Relaxed surfaces of CaPt2Sn3 (Pn-3m)

Miller indices refer to the conventional cell with roughly a = 6.5 Å. A slab's termination, or an adsorbate's site, needn't be the most stable one. Unless it was free, the lattice is the bulk crystal's, which may come from another functional.

A (111) slab (6 Ca, 12 Pt and 18 Sn atoms), relaxed in PBEsol:
36
Lattice="9.1604 0 0 4.5802 7.9331 0 0 0 24.3693" pbc="T T F"
Ca 4.58 2.644 7.363
Sn 9.16 2.624 7.636
Sn 6.852 6.621 7.636
Sn 11.468 6.621 7.636
Pt 0 0 8.364
Pt 4.58 0.028 8.559
Pt 2.314 3.953 8.559
Pt 6.846 3.953 8.559
Sn 2.291 1.323 9.35
Sn 6.87 1.323 9.35
Sn 4.58 5.288 9.35
Ca 9.16 5.289 9.381
Ca 0 0 11.163
Sn 4.58 0.021 11.309
Sn 2.308 3.956 11.309
Sn 6.852 3.956 11.309
Pt 2.29 1.322 12.185
Pt 6.87 1.322 12.185
Pt 4.58 5.289 12.185
Pt 9.16 5.289 12.185
Sn 9.16 2.623 13.06
Sn 6.852 6.621 13.06
Sn 11.469 6.621 13.06
Ca 4.58 2.644 13.206
Sn 2.289 1.322 15.019
Sn 6.871 1.322 15.019
Sn 4.58 5.289 15.019
Ca 9.16 5.289 14.988
Pt 9.16 2.616 15.811
Pt 6.846 6.625 15.811
Pt 11.475 6.625 15.811
Pt 4.58 2.644 16.006
Sn 4.58 0.021 16.733
Sn 2.308 3.956 16.733
Sn 6.852 3.956 16.733
Ca 0 0 17.006

A (110) slab (6 Ca, 12 Pt and 18 Sn atoms), relaxed in PBEsol with the first 12 atoms held:
36
Lattice="6.4774 0 0 0 9.1604 0 0 0 26.4705" pbc="T T F"
Pt 1.619 0 12.09
Sn 0 2.29 12.09
Sn 3.239 2.29 12.09
Pt 1.619 4.58 12.09
Sn 0 6.87 12.09
Sn 3.239 6.87 12.09
Ca 0 0 14.38
Sn 3.239 0 14.38
Pt 4.858 2.29 14.38
Sn 0 4.58 14.38
Ca 3.239 4.58 14.38
Pt 4.858 6.87 14.38
Sn 0.011 2.304 7.452
Sn 3.228 2.276 7.452
Sn 0.011 6.857 7.452
Sn 3.228 6.884 7.452
Pt 1.514 0 7.576
Pt 1.725 4.58 7.576
Ca 3.209 0 9.756
Sn 6.443 0 9.794
Pt 4.858 2.29 9.825
Ca 0.03 4.58 9.756
Sn 3.273 4.58 9.794
Pt 4.858 6.87 9.825
Sn 0.053 2.284 16.63
Sn 3.186 2.296 16.63
Sn 0.053 6.876 16.63
Sn 3.186 6.865 16.63
Pt 1.655 0 16.706
Pt 1.584 4.58 16.706
Pt 4.858 2.29 18.689
Pt 4.858 6.87 18.689
Sn 6.343 0 18.919
Sn 3.373 4.58 18.919
Ca 3.14 0 19.196
Ca 0.098 4.58 19.196

A (221) slab (10 Ca, 20 Pt and 30 Sn atoms), relaxed in PBEsol with the first 20 atoms held:
60
Lattice="9.1604 0 0 4.5802 13.7406 0 0 0 25.8156" pbc="T T F"
Pt 2.29 3.053 11.288
Pt 6.87 3.053 11.288
Ca 4.58 4.58 11.828
Sn 9.16 4.58 11.828
Sn 6.87 11.45 11.828
Sn 11.45 11.45 11.828
Pt 4.58 12.977 12.368
Pt 9.16 12.977 12.368
Sn 2.29 0.763 12.908
Sn 6.87 0.763 12.908
Sn 4.58 7.634 12.908
Ca 9.16 7.634 12.908
Pt 6.87 9.16 13.448
Pt 11.45 9.16 13.448
Sn 2.29 3.817 13.987
Sn 6.87 3.817 13.987
Ca 4.58 10.687 13.987
Sn 9.16 10.687 13.987
Pt 4.58 5.344 14.527
Pt 9.16 5.344 14.527
Sn 6.869 13.048 7.693
Sn 11.452 13.048 7.693
Pt 9.16 0.686 8.123
Pt 4.58 0.858 8.203
Ca 4.58 9.074 8.411
Sn 2.273 2.301 8.527
Sn 6.888 2.301 8.527
Sn 9.16 9.141 8.713
Pt 6.844 10.673 9.215
Pt 11.476 10.673 9.215
Sn 2.275 5.357 9.615
Sn 6.885 5.357 9.615
Sn 4.58 12.172 9.674
Ca 9.16 12.22 9.652
Pt 9.16 6.811 10.142
Pt 4.58 6.883 10.252
Ca 9.16 1.531 10.723
Sn 6.874 8.355 10.717
Sn 11.447 8.355 10.717
Sn 4.58 1.558 10.774
Sn 2.299 6.833 14.983
Sn 6.862 6.833 14.983
Ca 4.58 0.041 15.072
Sn 9.16 0.043 15.066
Pt 2.275 1.552 15.529
Pt 6.885 1.552 15.529
Sn 4.58 3.025 16.125
Sn 6.861 10.109 16.1
Sn 11.46 10.109 16.1
Ca 9.16 3.09 16.411
Pt 9.16 11.492 16.619
Pt 4.58 11.554 16.712
Sn 9.16 6.304 17.192
Sn 6.847 13.028 17.156
Sn 11.474 13.028 17.156
Ca 4.58 6.022 17.377
Pt 6.882 7.817 17.444
Pt 11.439 7.817 17.444
Sn 4.58 9.18 18.082
Ca 9.16 9.303 18.408

A (211) slab (8 Ca, 16 Pt and 24 Sn atoms), relaxed in PBEsol:
48
Lattice="9.1604 0 0 0 11.2191 0 0 0 25.5975" pbc="T T F"
Sn 2.267 9.795 7.593
Sn 6.847 9.557 7.712
Pt 7.239 7 7.954
Ca 4.448 7.434 8.594
Ca 4.535 1.948 8.705
Sn 0.494 7.569 8.791
Pt 9.13 10.465 8.792
Sn 9.122 1.926 8.941
Pt 4.529 10.314 8.988
Sn 2.287 5.467 10.099
Sn 6.856 5.529 10.061
Sn 2.248 0.057 10.248
Sn 6.823 0.061 10.208
Pt 2.264 2.747 10.312
Pt 6.821 2.765 10.269
Pt 4.545 6.54 11.365
Pt 0.001 6.555 11.427
Ca 9.093 9.387 11.397
Sn 4.56 3.719 11.481
Sn 4.533 9.32 11.508
Ca 9.11 3.739 11.557
Sn 6.852 7.443 12.627
Sn 2.252 7.477 12.657
Pt 2.231 10.291 12.815
Pt 6.811 10.277 12.783
Sn 6.832 1.872 12.94
Sn 2.272 1.906 12.971
Ca 4.53 5.611 14.041
Sn 9.114 0.03 14.09
Sn 9.14 5.63 14.117
Pt 4.581 2.795 14.171
Pt 9.126 2.809 14.232
Ca 4.513 11.181 14.2
Pt 2.241 6.584 15.329
Pt 6.844 6.602 15.285
Sn 6.828 9.293 15.349
Sn 2.243 9.289 15.389
Sn 2.275 3.82 15.537
Sn 6.867 3.882 15.498
Pt 9.109 10.254 16.61
Sn 4.542 7.423 16.656
Sn 5.074 1.78 16.806
Pt 4.55 10.103 16.805
Ca 9.115 7.401 16.892
Ca 9.028 1.916 17.004
Pt 2.659 2.35 17.643
Sn 2.267 11.012 17.886
Sn 6.847 10.773 18.004
